Relaxed surfaces of BiCdS2Cl (Pnma)

Miller indices refer to the conventional cell with roughly a = 9.5 Å, b = 4.0 Å, c = 12.5 Å. A slab's termination, or an adsorbate's site, needn't be the most stable one. Unless it was free, the lattice is the bulk crystal's, which may come from another functional.

A (010) slab (12 Bi, 12 Cd, 12 Cl and 24 S atoms), relaxed in r2SCAN with the first 20 atoms held:
60
Lattice="9.5548 0 0 0 12.6705 0 0 0 24.4385" pbc="T T F"
S 2.353 2.135 11.221
Cd 4.793 3.012 11.221
Cd 0.015 3.323 11.221
S 7.13 4.201 11.221
Bi 2.909 6.685 11.221
S 5.284 7.746 11.221
Cl 8.885 7.7 11.221
S 0.507 11.26 11.221
Cl 4.108 11.306 11.221
Bi 7.687 12.321 11.221
Bi 1.868 0.35 13.217
Cl 5.447 1.365 13.217
S 9.048 1.411 13.217
S 4.27 4.925 13.217
Cl 0.67 4.97 13.217
Bi 6.645 5.985 13.217
S 2.425 8.47 13.217
Cd 9.54 9.348 13.217
Cd 4.762 9.658 13.217
S 7.202 10.536 13.217
S 2.282 2.221 6.945
S 7.06 4.114 6.945
S 5.414 7.819 7.211
S 0.637 11.187 7.211
Bi 3.166 6.741 7.404
Cl 8.83 7.578 7.384
Cl 4.053 11.427 7.384
Bi 7.943 12.265 7.404
Cd 4.682 3.028 7.486
Cd 9.459 3.307 7.486
Bi 2.078 0.286 8.762
Bi 6.855 6.049 8.762
S 9.045 1.285 9.057
S 4.267 5.05 9.057
Cl 5.421 1.334 9.232
Cl 0.644 5.001 9.232
S 2.458 8.445 9.19
Cd 0.01 9.317 9.201
Cd 4.787 9.688 9.201
S 7.235 10.56 9.19
S 2.32 2.11 15.249
Cd 4.768 2.982 15.238
Cd 9.545 3.353 15.238
S 7.097 4.225 15.249
Cl 8.911 7.67 15.206
Cl 4.134 11.336 15.206
S 5.288 7.62 15.381
S 0.51 11.385 15.381
Bi 2.7 6.621 15.677
Bi 7.477 12.384 15.677
Bi 1.612 0.406 17.034
Bi 6.389 5.929 17.034
Cd 0.096 9.363 16.952
Cd 4.873 9.643 16.952
Cl 5.502 1.243 17.055
Cl 0.725 5.092 17.055
S 8.918 1.484 17.228
S 4.141 4.851 17.228
S 2.495 8.557 17.493
S 7.272 10.449 17.493

A (010) slab (20 Bi, 20 Cd, 20 Cl and 40 S atoms), relaxed in r2SCAN with the first 40 atoms held:
100
Lattice="9.5548 0 0 0 12.6705 0 0 0 32.4213" pbc="T T F"
Bi 1.868 0.35 13.217
Cl 5.447 1.365 13.217
S 9.048 1.411 13.217
S 4.27 4.925 13.217
Cl 0.67 4.97 13.217
Bi 6.645 5.985 13.217
S 2.425 8.47 13.217
Cd 9.54 9.348 13.217
Cd 4.762 9.658 13.217
S 7.202 10.536 13.217
S 2.353 2.135 15.213
Cd 4.793 3.012 15.213
Cd 0.015 3.323 15.213
S 7.13 4.201 15.213
Bi 2.909 6.685 15.213
S 5.284 7.746 15.213
Cl 8.885 7.7 15.213
S 0.507 11.26 15.213
Cl 4.108 11.306 15.213
Bi 7.687 12.321 15.213
Bi 1.868 0.35 17.209
Cl 5.447 1.365 17.209
S 9.048 1.411 17.209
S 4.27 4.925 17.209
Cl 0.67 4.97 17.209
Bi 6.645 5.985 17.209
S 2.425 8.47 17.209
Cd 9.54 9.348 17.209
Cd 4.762 9.658 17.209
S 7.202 10.536 17.209
S 2.353 2.135 19.204
Cd 4.793 3.012 19.204
Cd 0.015 3.323 19.204
S 7.13 4.201 19.204
Bi 2.909 6.685 19.204
S 5.284 7.746 19.204
Cl 8.885 7.7 19.204
S 0.507 11.26 19.204
Cl 4.108 11.306 19.204
Bi 7.687 12.321 19.204
S 2.252 2.24 6.978
S 7.03 4.095 6.978
S 5.353 7.815 7.214
S 0.576 11.191 7.214
Cl 8.823 7.56 7.359
Cl 4.045 11.446 7.359
Bi 3.101 6.741 7.48
Bi 7.879 12.265 7.48
Cd 4.656 3.023 7.561
Cd 9.434 3.312 7.561
Bi 2.043 0.291 8.761
Bi 6.82 6.044 8.761
S 9.023 1.273 9.112
S 4.245 5.062 9.112
Cd 9.55 9.303 9.141
Cd 4.772 9.703 9.141
Cl 5.381 1.326 9.301
Cl 0.604 5.009 9.301
S 2.447 8.452 9.277
S 7.224 10.554 9.277
S 2.275 2.115 11.165
S 7.053 4.22 11.165
Cl 8.875 7.733 11.225
Cl 4.098 11.272 11.225
Cd 4.729 2.985 11.322
Cd 9.507 3.35 11.322
Bi 2.986 6.701 11.343
S 5.32 7.765 11.255
S 0.542 11.241 11.255
Bi 7.763 12.305 11.343
Bi 1.792 0.365 21.079
Bi 6.569 5.97 21.079
Cd 0.048 9.321 21.1
Cd 4.826 9.685 21.1
Cl 5.457 1.398 21.196
S 9.012 1.429 21.166
Cl 0.68 4.937 21.196
S 4.235 4.906 21.166
S 2.502 8.45 21.256
S 7.279 10.556 21.256
S 2.331 2.117 23.144
S 7.108 4.219 23.144
Cl 8.951 7.661 23.12
Cl 4.174 11.344 23.12
Cd 4.782 2.968 23.28
Cd 0.005 3.368 23.28
S 5.309 7.608 23.31
S 0.532 11.397 23.31
Bi 2.735 6.626 23.66
Bi 7.512 12.379 23.66
Bi 1.676 0.406 24.941
Bi 6.454 5.929 24.941
Cd 0.121 9.358 24.86
Cd 4.899 9.647 24.86
Cl 5.51 1.225 25.062
Cl 0.732 5.111 25.062
S 8.979 1.48 25.207
S 4.201 4.855 25.207
S 2.525 8.576 25.443
S 7.302 10.43 25.443
